Relaxed structures from a DFT study of a regular O atom near the interface of amorphous Al2O3 on amorphous InGa3Zn2O8

They can include metastable forms and reference structures, such as a clean host or a free molecule. Learned potentials proposed many of the starting structures, and made any amorphous part.

A reaction's end (Al52Ga30HIn10O158Zn20, charge +1), relaxed in r2SCAN:
271
Lattice="11 0 0 0 11 0 0 0 25.3497" pbc="T T T"
Ga 5.074 5.208 0.01
Ga 8.276 3.954 0.239
O 7.87 9.356 0.221
O 0.233 9.907 0.263
In 2.337 3.898 0.544
Zn 3.579 0.657 0.694
O 5.856 6.948 0.729
Zn 7.578 0.321 0.768
Ga 9.562 9.085 0.958
O 5.861 3.186 1.101
O 3.592 5.527 1.087
O 8.828 5.487 1.188
Ga 3.176 7.362 1.183
O 1.361 7.753 1.248
In 10.846 6.178 1.259
O 8.902 2.834 1.588
O 2.978 2.284 1.666
Zn 10.825 2.824 1.727
H 5.994 6.545 1.673
O 3.218 10.082 1.73
O 0.317 0.951 1.775
Zn 1.341 9.884 1.914
O 8.937 10.58 2.13
O 6.216 0.379 2.192
O 0.76 4.434 2.288
O 9.789 7.79 2.332
Ga 6.019 2.157 2.558
Zn 8.11 6.39 2.832
O 3.895 7.828 2.836
O 6.023 5.845 2.953
Ga 10.204 0.385 3.213
O 7.248 8.112 3.191
Zn 8.668 3.705 3.268
Ga 2.83 2.037 3.465
Ga 3.755 9.831 3.467
In 7.228 10.113 3.527
O 0.307 9.848 3.613
Ga 5.594 7.535 3.687
O 4.629 2.639 3.801
Zn 4.787 4.698 3.76
O 7.236 2.497 3.918
O 0.9 6.71 3.863
Ga 10.65 8.064 3.953
O 2.853 0.359 4.133
Ga 1.231 4.805 4.058
O 9.962 1.943 4.242
O 8.74 5.249 4.323
Zn 2.727 7.122 4.44
O 5.339 9.602 4.381
O 1.708 2.934 4.56
O 3.077 5.193 4.59
O 8.694 10.752 4.897
O 2.827 8.938 5.079
Zn 1.522 10.419 5.122
Ga 8.266 1.578 5.202
O 4.957 7.247 5.389
Ga 5.48 2.507 5.497
O 5.911 4.307 5.584
O 9.979 8.017 5.63
O 0.487 4.702 5.806
Zn 10.672 2.913 5.874
O 6.574 1.097 5.982
Ga 4.406 8.864 6.136
In 7.815 5.006 6.219
O 8.708 2.877 6.511
In 2.402 3.852 6.503
Zn 4.786 5.723 6.479
Zn 10.731 6.352 6.568
O 4.054 2.472 6.693
In 9.119 9.621 6.692
O 0.46 10.341 6.663
O 4.472 10.477 7.05
O 7.081 9.206 7.205
Ga 6.268 10.838 7.35
O 0.945 2.437 7.428
O 1.326 7.114 7.401
O 9.194 5.747 7.495
O 3.501 5.104 7.737
O 6.297 5.997 7.7
Ga 0.819 8.786 7.737
Zn 1.51 0.563 7.789
O 4.134 8.109 7.951
O 8.881 0.292 8.077
Ga 4.457 1.976 8.412
In 8.072 2.238 8.519
O 10.096 8.873 8.479
O 6.146 1.223 8.633
Zn 2.823 6.699 8.696
In 6.169 7.86 8.787
O 1.958 9.699 8.81
Ga 3.837 9.856 8.819
O 3.176 0.819 8.948
Ga 5.56 4.854 9.066
Ga 0.4 2.753 9.203
O 7.2 4.014 9.188
Zn 8.835 5.144 9.272
O 9.695 3.254 9.537
O 4.537 3.341 9.643
O 5.532 9.765 9.642
O 0.244 0.914 9.748
O 1.633 3.971 9.824
Ga 9.606 10.942 9.78
Ga 9.502 7.932 9.931
O 4.892 6.313 10.001
O 7.776 7.359 9.989
Zn 1.894 0.113 10.392
O 10.06 6.258 10.409
Zn 6.344 0.287 10.546
O 8.231 1.036 10.554
O 2.06 6.961 10.575
Ga 3.112 3.369 10.805
O 9.82 9.498 10.993
In 0.754 5.404 11.194
O 3.034 9.804 11.207
O 2.489 1.776 11.52
In 9.191 2.609 11.673
Zn 7.901 6.314 11.732
Ga 4.497 6.359 11.796
Ga 2.219 8.306 11.852
O 5.345 1.044 12.035
O 3.559 4.684 12.041
O 0.035 3.536 12.063
O 8.239 4.462 12.141
O 6.135 6.88 12.443
Zn 3.707 0.171 12.462
O 10.316 1.057 12.809
Ga 1.089 1.559 12.77
Ga 9.893 9.126 12.842
O 3.522 7.496 12.94
O 8.555 7.84 12.967
O 0.678 8.355 12.986
O 0.695 5.659 13.299
O 2.003 0.038 13.439
Ga 6.212 1.868 13.392
Ga 6.795 8.244 13.534
O 8.057 2.11 13.617
O 6.011 3.678 13.663
Al 0.183 4.07 13.83
Zn 4.121 4.108 13.761
Al 7.858 4.087 13.823
O 6.606 10.037 13.763
O 1.396 2.789 14.043
Al 0.754 7.086 14.27
O 9.747 10.029 14.438
Ga 9.476 0.943 14.571
O 9.572 4.022 14.587
O 7.537 5.596 14.794
Al 3.784 7.503 14.777
O 4.235 5.705 14.988
O 5.551 1.361 15.103
O 5.798 7.616 15.078
O 3.418 9.299 15.068
Al 2.051 10.469 15.085
O 2.143 6.825 15.271
O 10.387 7.29 15.33
Al 6.518 10.846 15.297
O 3.339 3.431 15.512
Al 5.909 5.788 15.6
Al 8.827 6.493 15.706
Al 1.536 2.502 15.812
O 8.108 0.369 15.906
O 10.597 1.896 15.881
O 0.873 4.294 15.89
Al 2.577 5.14 15.854
Al 9.998 9.001 15.941
O 2.355 0.933 16.019
O 0.743 9.652 16.011
O 8.312 8.213 16.064
Al 4.848 2.695 16.151
Al 9.903 3.57 16.366
O 5.875 4.125 16.466
O 5.793 9.814 16.505
Al 6.637 8.214 16.706
Al 4.127 9.357 16.703
O 8.193 2.876 16.936
O 9.086 5.191 16.925
O 4.149 7.653 17.031
O 6.763 6.372 17.158
Al 7.407 4.428 17.32
Al 8.08 1.217 17.461
O 4.409 1.936 17.645
O 2.686 5.299 17.607
Al 1.24 9.62 17.736
O 3.004 10.188 17.658
O 1.661 2.554 17.759
Al 2.787 1.014 17.891
Al 2.966 6.977 18.142
O 10.283 9.117 18.081
O 10.442 3.466 18.188
O 1.502 7.958 18.214
O 6.648 0.632 18.328
Al 1.307 4.324 18.335
O 6.955 8.552 18.431
O 9.463 0.808 18.492
Al 0.037 1.792 18.524
O 1.018 0.199 18.564
O 0.246 5.727 18.608
Al 9.577 5.055 18.925
Al 7.357 6.849 18.891
Al 10.863 7.441 18.934
O 7.616 4.766 19.049
O 9.102 6.865 19.073
Al 5.23 1.564 19.191
Al 6.492 10.075 19.331
Al 9.546 10.228 19.341
O 3.495 0.94 19.666
O 4.881 9.336 19.731
O 3.534 6.807 19.792
O 6.052 6.438 20.036
O 6.024 2.926 20.12
O 1.998 4.205 20.079
O 0.593 1.872 20.239
O 8.041 10.025 20.237
Al 6.28 4.701 20.438
Al 1.12 0.121 20.452
O 5.803 0.476 20.618
O 9.887 4.681 20.649
O 2.256 9.709 20.613
O 0.295 7.505 20.663
Al 5.005 7.797 20.664
O 10.562 10.305 20.749
Al 3.914 10.497 20.676
Al 3.024 5.481 20.815
Al 1.395 3 21.266
O 4.48 4.662 21.442
Al 6.623 1.839 21.472
Al 0.118 5.83 21.488
Al 1.837 8.117 21.54
O 6.357 8.415 21.742
O 7.324 4.879 21.92
O 1.864 6.196 21.929
Al 7.686 9.489 21.895
O 8.31 2.296 21.978
O 3.702 8.06 21.964
Al 9.001 4.153 22.126
O 1.137 0.379 22.252
O 2.788 2.452 22.316
O 0.428 3.893 22.405
O 4.021 10.866 22.504
Al 10.742 10.163 22.565
Al 4.215 3.427 22.679
O 9.887 6.026 22.742
O 9.214 9.044 22.691
O 5.671 2.447 22.852
O 7.166 10.995 22.871
O 0.921 8.805 23.05
Al 2.591 0.791 23.057
Al 6.751 5.778 23.307
Al 8.504 1.252 23.433
Al 9.373 7.471 23.515
Al 4.252 7.867 23.586
Al 5.462 10.716 23.57
O 5.1 6.304 23.698
O 10.048 0.461 23.832
O 9.271 3.799 23.958
O 7.692 7.103 23.978
Al 0.03 3.97 24.082
O 5.438 9.058 24.258
O 4.129 3.698 24.462
O 6.71 4.489 24.593
O 2.131 0.564 24.708
Al 5.85 2.517 24.742
O 2.927 7.97 24.74
O 7.59 1.806 24.837
Al 1.077 8.387 24.812
O 5.111 0.854 24.871
O 0.886 5.189 25.008
O 10.313 7.696 24.993
O 0.516 2.607 25.118
Al 6.737 8.14 25.073
Al 0.411 0.758 25.215

A reaction's end (Al52Ga30HIn10O158Zn20, charge +1), relaxed in r2SCAN:
271
Lattice="11 0 0 0 11 0 0 0 25.3497" pbc="T T T"
Ga 5.108 5.295 0.042
Ga 8.303 3.986 0.231
O 7.834 9.325 0.262
O 0.282 9.889 0.28
In 2.348 3.817 0.436
Zn 3.589 0.619 0.72
O 5.516 7.091 0.718
Zn 7.56 0.3 0.756
Ga 9.57 9.087 0.93
O 5.809 3.179 1.119
Ga 3.415 7.397 1.118
O 3.613 5.389 1.238
O 8.904 5.511 1.153
O 1.494 7.722 1.236
In 10.948 6.197 1.276
O 8.877 2.856 1.586
O 0.302 0.978 1.747
O 2.971 2.277 1.676
Zn 10.803 2.838 1.694
O 3.283 10.002 1.728
Zn 1.398 9.714 1.92
O 8.941 10.552 2.129
O 6.225 0.35 2.202
O 0.73 4.424 2.29
O 9.82 7.814 2.332
Ga 6.008 2.129 2.555
Zn 8.251 6.437 2.754
O 3.904 7.745 2.885
Zn 4.198 4.623 3.023
O 7.178 7.99 3.106
Ga 10.231 0.374 3.17
O 5.937 5.497 3.243
Zn 8.658 3.704 3.273
Ga 2.8 2 3.477
Ga 3.808 9.797 3.482
In 7.236 10.015 3.496
Ga 5.574 7.345 3.615
O 0.337 9.846 3.601
O 4.591 2.679 3.754
O 7.213 2.506 3.914
O 0.859 6.717 3.865
Ga 10.645 8.089 3.975
O 2.869 0.32 4.107
Ga 1.149 4.8 4.057
H 6.184 5.062 4.102
O 9.944 1.907 4.219
O 8.716 5.273 4.29
O 5.378 9.619 4.409
O 3 5.16 4.479
Zn 2.699 7.098 4.451
O 1.659 2.886 4.569
O 8.657 10.712 4.892
O 2.863 8.912 5.072
Zn 1.557 10.39 5.125
Ga 8.262 1.553 5.177
Ga 5.521 2.601 5.414
O 5.01 7.216 5.365
O 6.072 4.333 5.636
O 9.958 8.017 5.64
O 0.458 4.688 5.805
Zn 10.717 2.843 5.853
O 6.57 1.153 5.968
Ga 4.471 8.839 6.105
In 7.933 5 6.272
Zn 4.868 5.68 6.444
O 8.758 2.854 6.489
In 2.416 3.852 6.456
O 4.101 2.516 6.639
Zn 10.781 6.369 6.579
In 9.126 9.632 6.703
O 0.49 10.343 6.661
O 4.471 10.477 7.016
O 7.084 9.239 7.213
Ga 6.258 10.871 7.284
O 0.979 2.438 7.422
O 1.363 7.146 7.387
O 3.497 5.137 7.646
O 9.268 5.774 7.551
O 6.338 6.018 7.727
Zn 1.541 0.572 7.786
Ga 0.847 8.807 7.756
O 4.172 8.118 7.927
O 8.941 0.304 8.07
Ga 4.487 2.01 8.36
In 8.096 2.228 8.491
O 10.122 8.886 8.487
O 6.162 1.223 8.613
Zn 2.879 6.708 8.661
In 6.189 7.881 8.795
O 1.994 9.72 8.819
Ga 3.867 9.872 8.779
O 3.21 0.856 8.929
Ga 5.635 4.875 9.083
Ga 0.434 2.759 9.199
O 7.255 4.01 9.205
Zn 8.892 5.128 9.314
O 9.72 3.239 9.516
O 4.567 3.374 9.6
O 5.519 9.763 9.663
O 0.283 0.924 9.752
O 1.674 3.987 9.798
Ga 9.646 10.947 9.777
Ga 9.523 7.943 9.937
O 4.901 6.317 9.996
O 7.796 7.381 10.004
Zn 1.946 0.15 10.397
O 10.095 6.276 10.425
Zn 6.346 0.294 10.527
O 8.246 1.026 10.539
O 2.103 6.995 10.56
Ga 3.155 3.383 10.782
O 9.852 9.509 10.998
In 0.816 5.435 11.159
O 3.038 9.834 11.247
O 2.517 1.815 11.54
In 9.188 2.598 11.647
Zn 7.918 6.329 11.742
Ga 4.505 6.378 11.791
Ga 2.237 8.326 11.863
O 5.361 1.062 12.025
O 0.046 3.543 11.975
O 3.568 4.699 12.03
O 8.282 4.474 12.144
O 6.147 6.893 12.435
Zn 3.732 0.184 12.488
O 10.342 1.106 12.823
Ga 1.122 1.598 12.797
Ga 9.91 9.13 12.844
O 3.531 7.499 12.948
O 8.565 7.854 12.967
O 0.695 8.36 12.995
O 0.673 5.665 13.278
Ga 6.223 1.883 13.385
O 2.02 0.086 13.463
Ga 6.802 8.258 13.531
O 8.069 2.126 13.612
O 6.027 3.697 13.638
Al 0.11 4.073 13.691
Zn 4.137 4.13 13.755
Al 7.87 4.095 13.82
O 6.611 10.052 13.756
O 1.337 2.869 14.077
Al 0.756 7.08 14.27
O 9.763 10.043 14.431
Ga 9.49 0.957 14.576
O 9.598 4.033 14.591
O 7.554 5.607 14.783
Al 3.789 7.507 14.79
O 4.254 5.713 14.991
O 5.561 1.375 15.094
O 5.812 7.627 15.071
O 3.411 9.308 15.064
Al 2.05 10.485 15.101
O 2.146 6.801 15.262
O 10.391 7.296 15.33
Al 6.528 10.86 15.292
O 3.348 3.436 15.498
Al 5.928 5.796 15.595
Al 8.83 6.503 15.72
Al 1.512 2.51 15.843
O 8.12 0.373 15.904
O 10.602 1.899 15.891
Al 2.609 5.136 15.878
Al 10.004 9.011 15.94
O 2.357 0.951 16.024
O 0.741 9.667 16.024
O 0.913 4.282 16.121
O 8.319 8.229 16.062
Al 4.852 2.701 16.151
Al 9.924 3.575 16.384
O 5.889 4.128 16.453
O 5.795 9.828 16.494
Al 6.642 8.228 16.701
Al 4.129 9.378 16.696
O 8.2 2.872 16.927
O 9.089 5.188 16.921
O 4.152 7.671 17.01
O 6.778 6.383 17.146
Al 7.418 4.419 17.32
Al 8.094 1.216 17.466
O 4.42 1.943 17.646
O 2.747 5.316 17.623
O 3.002 10.198 17.657
O 1.659 2.52 17.801
Al 1.237 9.626 17.753
Al 2.792 1.022 17.908
Al 2.983 6.995 18.14
O 10.287 9.116 18.094
O 10.419 3.453 18.217
Al 1.29 4.338 18.228
O 1.51 7.961 18.214
O 6.657 0.63 18.327
O 6.956 8.56 18.426
O 9.465 0.801 18.51
O 1.01 0.188 18.6
Al 0.041 1.793 18.564
O 0.239 5.733 18.587
Al 9.581 5.054 18.933
Al 7.361 6.854 18.884
Al 10.866 7.439 18.934
O 7.617 4.764 19.046
O 9.102 6.866 19.071
Al 5.242 1.565 19.194
Al 6.501 10.081 19.338
Al 9.549 10.22 19.359
O 3.515 0.941 19.668
O 4.892 9.342 19.737
O 3.543 6.828 19.789
O 1.982 4.217 20.04
O 6.053 6.436 20.019
O 6.039 2.924 20.123
O 0.583 1.863 20.28
O 8.042 10.007 20.253
Al 6.273 4.704 20.433
Al 1.103 0.115 20.484
O 5.822 0.478 20.623
O 2.251 9.715 20.618
O 9.875 4.701 20.663
O 0.294 7.505 20.664
Al 5.012 7.794 20.654
Al 3.909 10.494 20.678
Al 3.014 5.479 20.774
O 10.548 10.296 20.781
Al 1.402 3.033 21.244
O 4.474 4.656 21.399
Al 6.627 1.842 21.48
Al 0.115 5.838 21.507
Al 1.846 8.113 21.535
O 6.373 8.374 21.751
O 7.318 4.879 21.927
O 1.877 6.201 21.914
O 3.711 8.086 21.943
Al 7.683 9.475 21.913
O 8.316 2.297 21.989
Al 8.985 4.141 22.118
O 1.131 0.361 22.288
O 2.78 2.474 22.322
O 0.442 3.928 22.392
O 4.018 10.897 22.495
Al 10.739 10.14 22.592
Al 4.218 3.453 22.667
O 9.202 9.031 22.734
O 9.886 6.039 22.775
O 7.168 0.004 22.873
O 5.673 2.468 22.86
Al 2.59 0.811 23.061
O 0.931 8.789 23.054
Al 6.76 5.791 23.31
Al 8.504 1.25 23.447
Al 4.293 7.864 23.545
O 5.096 6.272 23.636
Al 9.346 7.463 23.572
Al 5.455 10.751 23.56
O 10.041 0.443 23.868
O 9.275 3.797 23.951
Al 0.03 4 24.062
O 7.663 7.097 24.071
O 5.435 9.096 24.215
O 4.133 3.748 24.454
O 6.718 4.52 24.637
O 2.154 0.588 24.724
O 2.959 7.921 24.689
O 7.579 1.808 24.845
Al 5.842 2.536 24.755
Al 1.129 8.356 24.803
O 5.101 0.873 24.876
O 0.928 5.189 24.996
O 10.344 7.694 25.017
O 0.523 2.616 25.085
Al 6.634 8.139 25.139
Al 0.427 0.745 25.225

A reaction's end (Al52Ga30HIn10O158Zn20, charge +1), relaxed in r2SCAN:
271
Lattice="11 0 0 0 11 0 0 0 25.3497" pbc="T T T"
Ga 8.376 3.827 0.214
O 7.859 9.339 0.227
In 2.519 3.74 0.345
O 0.309 9.875 0.311
Zn 7.478 0.269 0.694
Zn 3.66 0.595 0.722
Ga 5.613 5.131 0.948
Ga 3.117 6.997 0.863
O 5.918 7.067 0.918
Ga 9.568 9.077 0.939
O 3.718 5.307 1.094
O 5.786 3.126 1.186
O 8.862 5.427 1.158
In 10.861 6.132 1.196
O 1.407 7.668 1.183
O 9.017 2.794 1.613
O 0.364 0.98 1.749
O 2.992 2.217 1.696
Zn 10.958 2.872 1.716
Zn 1.441 9.697 1.933
O 3.34 10.105 2.016
O 8.971 10.543 2.13
O 6.235 0.333 2.21
H 3.766 8.752 2.189
O 9.84 7.77 2.335
O 0.696 4.519 2.37
O 3.871 7.748 2.466
Ga 6.04 2.093 2.641
O 5.985 5.399 2.81
Zn 8.294 6.393 2.81
Ga 5.637 7.234 3.001
Ga 10.261 0.403 3.142
O 7.255 7.987 3.245
Zn 8.716 3.661 3.276
Ga 2.768 2.161 3.486
In 7.307 10.011 3.488
O 0.351 9.843 3.59
Ga 3.87 10.324 3.785
O 4.635 2.526 3.885
O 7.282 2.455 3.942
O 1.037 6.828 3.912
Zn 4.751 4.585 3.964
Ga 10.695 8.073 3.961
Ga 1.227 4.928 4.104
O 2.696 0.577 4.347
O 10.006 1.883 4.259
O 8.738 5.223 4.316
Zn 2.89 7.222 4.363
O 5.469 9.926 4.496
O 1.675 3.069 4.576
O 3.09 5.246 4.678
O 4.978 7.266 4.924
O 8.669 10.709 4.933
O 2.993 9.059 4.983
Ga 8.314 1.546 5.224
Zn 1.48 10.316 5.158
Ga 5.477 2.479 5.601
O 5.901 4.282 5.636
O 10.011 8.02 5.631
Zn 10.713 2.966 5.838
O 0.502 4.781 5.857
Ga 4.692 8.872 5.973
O 6.667 1.205 6.167
In 7.817 4.999 6.232
Zn 4.816 5.962 6.327
O 8.782 2.886 6.496
In 2.42 3.93 6.55
Zn 10.732 6.384 6.645
O 4.015 2.479 6.74
In 9.087 9.572 6.698
O 0.502 10.32 6.749
O 4.53 10.496 6.984
O 7.025 9.167 7.138
O 0.94 2.507 7.433
Ga 6.311 10.841 7.421
O 9.172 5.786 7.51
O 1.349 7.103 7.466
O 6.299 6.092 7.573
O 3.672 5.161 7.701
O 4.228 8.074 7.718
Zn 1.479 0.641 7.759
Ga 0.833 8.774 7.825
O 8.766 0.235 8.085
Ga 4.414 1.948 8.451
In 8.009 2.239 8.465
O 10.081 8.862 8.49
Ga 3.85 9.821 8.641
O 6.094 1.201 8.726
Zn 2.896 6.75 8.699
In 6.18 7.845 8.774
O 3.116 0.762 8.883
Ga 5.4 4.875 8.857
O 2.039 9.53 8.93
O 7.089 4.046 8.961
Ga 0.341 2.771 9.21
Zn 8.752 5.154 9.265
O 9.612 3.239 9.52
O 4.476 3.342 9.637
O 5.489 9.731 9.586
O 0.229 0.89 9.678
O 1.611 3.984 9.791
Ga 9.57 10.938 9.778
O 4.845 6.338 9.924
O 7.773 7.31 9.976
Ga 9.49 7.919 9.951
Zn 1.901 0.07 10.37
O 10.065 6.244 10.379
Zn 6.282 0.259 10.571
O 8.195 1.01 10.559
O 2.122 6.961 10.608
Ga 3.071 3.369 10.813
O 9.796 9.493 10.997
In 0.769 5.434 11.159
O 3 9.837 11.326
O 2.439 1.778 11.514
In 9.138 2.579 11.661
Zn 7.853 6.303 11.746
Ga 4.443 6.38 11.739
Ga 2.213 8.318 11.895
O 10.995 3.533 11.968
O 3.529 4.695 12.029
O 5.311 1.046 12.053
O 8.221 4.454 12.138
O 6.088 6.903 12.393
Zn 3.679 0.184 12.535
O 10.3 1.084 12.822
Ga 1.079 1.57 12.806
Ga 9.867 9.111 12.851
O 3.509 7.48 12.963
O 8.517 7.838 12.953
O 0.649 8.337 12.993
O 0.638 5.65 13.275
Ga 6.189 1.872 13.402
O 1.973 0.083 13.504
Ga 6.755 8.241 13.526
O 8.036 2.116 13.619
O 5.995 3.684 13.658
Al 0.077 4.058 13.688
Zn 4.116 4.146 13.755
Al 7.836 4.086 13.83
O 6.588 10.039 13.758
O 1.31 2.859 14.067
Al 0.728 7.062 14.271
O 9.739 10.024 14.44
Ga 9.465 0.941 14.586
O 9.566 4.026 14.592
O 7.526 5.604 14.786
Al 3.769 7.499 14.802
O 4.234 5.706 15.008
O 5.535 1.359 15.108
O 5.797 7.614 15.078
O 3.398 9.303 15.074
Al 2.034 10.477 15.134
O 2.121 6.793 15.26
O 10.366 7.281 15.331
Al 6.507 10.844 15.298
O 3.325 3.429 15.496
Al 5.906 5.786 15.616
Al 8.806 6.49 15.729
Al 1.496 2.509 15.84
O 8.098 0.368 15.905
O 10.579 1.896 15.887
Al 2.586 5.131 15.879
O 2.341 0.954 16.037
Al 9.989 8.994 15.95
O 0.723 9.652 16.04
O 0.892 4.277 16.118
O 8.305 8.214 16.082
Al 4.83 2.697 16.158
Al 9.899 3.569 16.392
O 5.872 4.12 16.469
O 5.786 9.81 16.505
Al 6.63 8.213 16.723
Al 4.118 9.368 16.71
O 8.178 2.867 16.942
O 9.063 5.18 16.931
O 4.135 7.659 17.008
O 6.752 6.37 17.17
Al 7.394 4.411 17.352
Al 8.074 1.208 17.47
O 2.731 5.313 17.621
O 4.406 1.945 17.658
O 2.98 10.195 17.651
O 1.643 2.52 17.807
Al 1.224 9.614 17.77
Al 2.782 1.02 17.917
O 10.284 9.101 18.104
O 10.401 3.448 18.222
Al 1.284 4.336 18.233
Al 2.982 6.983 18.155
O 1.509 7.952 18.24
O 6.641 0.62 18.328
O 6.946 8.541 18.449
O 9.459 0.799 18.496
O 0.997 0.185 18.607
Al 0.029 1.792 18.564
O 0.226 5.723 18.597
Al 7.354 6.838 18.917
Al 9.572 5.043 18.957
Al 10.858 7.426 18.953
O 7.604 4.77 19.079
O 9.097 6.855 19.093
Al 5.239 1.559 19.203
Al 9.555 10.226 19.349
Al 6.487 10.069 19.353
O 3.514 0.93 19.673
O 4.855 9.342 19.69
O 3.579 6.803 19.789
O 1.996 4.228 20.032
O 6.058 2.912 20.133
O 6.086 6.452 20.109
O 8.052 10.03 20.234
O 0.571 1.866 20.281
Al 1.097 0.124 20.493
Al 6.265 4.701 20.507
O 5.828 0.458 20.625
O 2.233 9.726 20.621
O 9.876 4.681 20.688
O 0.288 7.486 20.679
Al 5.01 7.82 20.663
Al 3.906 10.479 20.683
Al 3.041 5.472 20.794
O 10.541 10.307 20.781
Al 1.433 3.022 21.216
O 4.481 4.614 21.416
Al 6.674 1.812 21.466
Al 0.153 5.802 21.52
Al 1.838 8.118 21.532
O 6.314 8.546 21.731
O 1.905 6.222 21.915
O 3.695 8.133 21.926
Al 7.699 9.526 21.898
O 8.352 2.299 21.985
O 7.284 4.85 22.034
Al 8.967 4.166 22.144
O 2.798 2.397 22.233
O 1.119 0.358 22.31
O 0.551 3.96 22.387
O 4.035 10.883 22.511
Al 4.238 3.345 22.632
Al 10.723 10.149 22.587
O 9.199 9.027 22.711
O 5.731 2.416 22.841
O 9.927 5.999 22.796
O 7.212 0.03 22.892
O 0.899 8.797 23.038
Al 2.598 0.784 23.062
Al 8.534 1.292 23.467
Al 6.66 5.716 23.455
Al 9.333 7.443 23.52
Al 4.291 7.866 23.523
Al 5.491 10.711 23.548
O 5.092 6.353 23.652
O 10.052 0.442 23.9
O 9.355 3.74 23.943
Al 0.114 3.98 24.05
O 7.676 7.062 24.013
O 5.426 9.076 24.265
O 4.116 3.396 24.397
O 2.901 7.938 24.635
O 2.207 0.519 24.745
Al 5.786 2.543 24.745
O 6.712 4.486 24.797
Al 1.067 8.375 24.769
O 5.22 0.792 24.928
O 7.607 1.878 24.873
O 1.008 5.154 25.02
O 10.302 7.699 24.991
O 0.615 2.595 25.071
Al 6.693 8.109 25.084
Al 0.466 0.736 25.232
